Relaxed structures: Fm-3m HfO2(110) on P21/c SrBiO3(10-1)

3 cells of HfO2(110) on 1 of SrBiO3(10-1), with [1-1-2] along [010]; the film is strained by −0.8% and −2.8% in the plane and +1.9% along its normal. The learned potential PET-MAD placed the film on the substrate, for up to three pairs of terminations. DFT then relaxed up to 6 Å on each side of the interface, with the rest of the substrate held and the rest of the film rigid, and the same atoms of each slab alone.

The interface (16 Bi, 33 Hf, 114 O and 16 Sr atoms), relaxed in r2SCAN+rVV10:
179
Lattice="6.1206 0 0 0 8.4787 0 0 0 56" pbc="T T F"
O 0.703 8.381 6.758
O 0.891 4.292 6.921
O 3.132 2.191 7.092
Sr 5.752 2.084 7.311
Bi 2.608 0.007 7.474
Sr 5.74 6.345 7.614
Bi 2.75 4.156 7.752
O 3.154 6.234 7.83
O 4.709 3.959 8.685
O 4.912 0.44 8.965
O 1.909 0.308 9.492
O 2.045 3.902 9.657
O 0.263 6.437 9.969
Sr 3.413 2.017 10.518
Bi 6.114 4.207 10.573
Sr 2.778 6.349 10.603
Bi 0.008 8.467 10.552
O 5.944 2.007 11.188
O 4.365 7.989 11.674
O 4.231 4.676 11.818
O 1.17 8.041 12.286
O 1.305 4.729 12.429
O 2.805 2.22 12.919
Bi 3.06 0 13.536
Bi 3.06 4.239 13.536
Sr 5.811 6.366 13.458
Sr 0.31 2.113 13.614
O 3.316 6.259 14.153
O 4.816 3.75 14.643
O 4.95 0.437 14.786
O 1.89 3.802 15.254
O 1.756 0.489 15.397
O 0.255 6.46 15.887
Sr 3.37 2.127 16.427
Bi 0 0 16.504
Bi 0 4.239 16.504
Sr 2.75 6.352 16.582
O 5.865 2.019 17.121
O 4.365 7.989 17.611
O 4.231 4.677 17.754
O 1.17 8.042 18.222
O 1.305 4.729 18.366
O 2.805 2.22 18.856
Sr 5.811 6.366 19.395
Bi 3.06 0 19.473
Bi 3.06 4.239 19.473
Sr 0.31 2.113 19.55
O 3.316 6.259 20.089
O 4.816 3.75 20.579
O 4.95 0.437 20.723
O 1.89 3.802 21.191
O 1.756 0.489 21.334
O 0.255 6.46 21.824
Bi 0 0 22.441
Sr 3.37 2.127 22.363
Bi 0 4.239 22.441
Sr 2.75 6.352 22.518
O 5.865 2.019 23.058
O 4.365 7.989 23.548
O 4.231 4.677 23.691
O 1.328 4.761 24.221
O 1.17 8.042 24.159
O 2.834 2.254 24.795
Sr 5.798 6.312 25.263
Bi 3.048 0.031 25.359
Bi 3.021 4.28 25.44
Sr 0.299 2.238 25.477
O 3.298 6.299 26.007
O 4.837 3.834 26.569
O 4.878 0.714 26.681
O 1.706 3.8 26.978
O 1.715 0.365 27.193
O 0.093 6.485 27.674
Bi 6.043 0.058 28.256
Sr 3.142 2.131 28.287
Sr 2.546 6.561 28.443
Bi 5.794 4.402 28.48
O 0.319 2.034 29.039
O 3.633 4.426 29.117
O 4.268 8.07 29.239
O 0.809 7.999 30.072
O 1.125 3.912 30.846
O 3.071 2.281 30.893
O 5.147 5.31 31.037
Hf 0.993 1.816 31.061
Hf 3.149 4.443 31.102
O 2.948 6.588 31.067
Hf 4.955 7.386 31.094
O 5.302 0.934 31.386
O 2.007 0.799 32.656
Hf 4.004 1.623 32.734
Hf 0.049 4.596 32.664
O 0.161 6.813 32.698
O 4.153 3.726 32.78
O 0.279 2.568 32.858
O 2.079 5.087 32.941
O 4.1 7.938 32.925
Hf 2.17 7.195 32.961
O 5.25 5.205 34.544
O 5.197 0.987 34.589
O 3.127 2.278 34.6
Hf 1.06 1.695 34.658
Hf 3.116 4.425 34.701
O 3.15 6.561 34.707
Hf 5.231 7.324 34.672
O 1.137 7.984 34.712
O 1.145 3.767 34.82
O 2.127 0.957 36.485
Hf 4.174 1.646 36.485
O 0.102 2.337 36.486
O 4.167 3.784 36.485
Hf 0.094 4.473 36.485
O 2.143 5.163 36.486
O 0.086 6.61 36.485
Hf 2.134 7.299 36.485
O 4.183 7.989 36.486
O 5.187 0.957 38.301
Hf 1.114 1.646 38.301
O 3.163 2.337 38.302
O 1.106 3.784 38.301
Hf 3.154 4.473 38.301
O 5.203 5.163 38.302
O 3.147 6.61 38.301
Hf 5.194 7.299 38.301
O 1.123 7.989 38.302
O 2.127 0.957 40.117
Hf 4.174 1.646 40.117
O 0.102 2.337 40.118
O 4.167 3.784 40.117
Hf 0.094 4.473 40.117
O 2.143 5.163 40.118
O 0.086 6.61 40.117
Hf 2.134 7.299 40.117
O 4.183 7.989 40.118
O 5.187 0.957 41.933
Hf 1.114 1.646 41.933
O 3.163 2.337 41.934
O 1.106 3.784 41.933
Hf 3.154 4.473 41.933
O 5.203 5.163 41.934
O 3.147 6.61 41.933
Hf 5.194 7.299 41.933
O 1.123 7.989 41.934
O 2.127 0.957 43.749
Hf 4.174 1.646 43.749
O 0.102 2.337 43.75
O 4.167 3.784 43.749
Hf 0.094 4.473 43.749
O 2.143 5.163 43.75
O 0.086 6.61 43.749
Hf 2.134 7.299 43.749
O 4.183 7.989 43.75
Hf 1.116 1.643 45.498
Hf 3.156 4.469 45.498
Hf 5.197 7.296 45.498
O 5.203 0.946 45.566
O 3.178 2.327 45.569
O 1.123 3.773 45.566
O 5.218 5.153 45.569
O 3.163 6.599 45.566
O 1.138 7.98 45.569
O 2.121 0.96 47.376
O 0.081 2.354 47.382
O 4.161 3.787 47.376
O 2.121 5.181 47.382
O 0.081 6.613 47.376
O 4.162 8.007 47.382
Hf 4.168 1.652 47.549
Hf 0.088 4.479 47.549
Hf 2.128 7.305 47.549
Hf 1.108 1.651 48.983
Hf 3.148 4.478 48.983
Hf 5.189 7.304 48.983
O 5.225 0.935 49.248
O 3.126 2.36 49.24
O 1.145 3.761 49.248
O 5.166 5.186 49.24
O 3.185 6.587 49.248
O 1.086 8.012 49.24

The strained slab of Fm-3m HfO2(110) alone (33 Hf and 66 O atoms), relaxed in r2SCAN+rVV10:
99
Lattice="6.1206 0 0 0 8.4787 0 0 0 32" pbc="T T F"
O 4.927 1.135 6.812
O 0.847 3.961 6.812
O 2.887 6.787 6.812
O 2.82 2.572 6.883
O 4.86 5.398 6.883
O 0.78 8.224 6.883
Hf 0.762 1.884 7.144
Hf 2.802 4.71 7.144
Hf 4.842 7.537 7.144
Hf 3.864 1.863 8.487
Hf 5.904 4.689 8.487
Hf 1.824 7.515 8.488
O 5.829 2.607 8.717
O 1.748 5.434 8.716
O 3.789 8.26 8.716
O 1.762 1.209 8.754
O 3.802 4.035 8.753
O 5.843 6.862 8.754
O 3.338 2.218 10.565
O 5.378 5.044 10.565
O 1.297 7.871 10.565
O 5.368 0.826 10.691
Hf 1.126 1.624 10.728
O 1.288 3.652 10.691
Hf 3.166 4.45 10.728
O 3.328 6.479 10.69
Hf 5.206 7.276 10.728
O 2.127 0.957 12.449
Hf 4.175 1.646 12.449
O 0.103 2.336 12.45
O 4.167 3.783 12.449
Hf 0.095 4.472 12.449
O 2.143 5.163 12.45
O 0.087 6.609 12.449
Hf 2.135 7.298 12.449
O 4.184 7.989 12.45
O 5.188 0.957 14.265
Hf 1.115 1.646 14.265
O 3.163 2.336 14.266
O 1.107 3.783 14.265
Hf 3.155 4.472 14.265
O 5.204 5.163 14.266
O 3.147 6.609 14.265
Hf 5.195 7.298 14.265
O 1.123 7.989 14.266
O 2.127 0.957 16.081
Hf 4.175 1.646 16.081
O 0.103 2.336 16.082
O 4.167 3.783 16.081
Hf 0.095 4.472 16.081
O 2.143 5.163 16.082
O 0.087 6.609 16.081
Hf 2.135 7.298 16.081
O 4.184 7.989 16.082
O 5.188 0.957 17.897
Hf 1.115 1.646 17.897
O 3.163 2.336 17.898
O 1.107 3.783 17.897
Hf 3.155 4.472 17.897
O 5.204 5.163 17.898
O 3.147 6.609 17.897
Hf 5.195 7.298 17.897
O 1.123 7.989 17.898
O 2.127 0.957 19.713
Hf 4.175 1.646 19.713
O 0.103 2.336 19.714
O 4.167 3.783 19.713
Hf 0.095 4.472 19.713
O 2.143 5.163 19.714
O 0.087 6.609 19.713
Hf 2.135 7.298 19.713
O 4.184 7.989 19.714
O 5.204 0.946 21.53
Hf 1.117 1.643 21.462
O 3.179 2.326 21.533
O 1.124 3.772 21.53
Hf 3.157 4.469 21.462
O 5.219 5.153 21.533
O 3.164 6.598 21.53
Hf 5.197 7.295 21.462
O 1.139 7.979 21.533
O 2.122 0.96 23.34
O 0.082 2.354 23.346
O 4.162 3.786 23.34
O 2.122 5.18 23.346
O 0.082 6.612 23.34
O 4.162 8.006 23.346
Hf 4.169 1.652 23.513
Hf 0.089 4.478 23.513
Hf 2.129 7.304 23.513
Hf 1.109 1.651 24.947
Hf 3.149 4.477 24.947
Hf 5.189 7.303 24.947
O 5.226 0.934 25.212
O 3.127 2.359 25.204
O 1.146 3.76 25.212
O 5.167 5.185 25.204
O 3.186 6.586 25.212
O 1.087 8.011 25.204
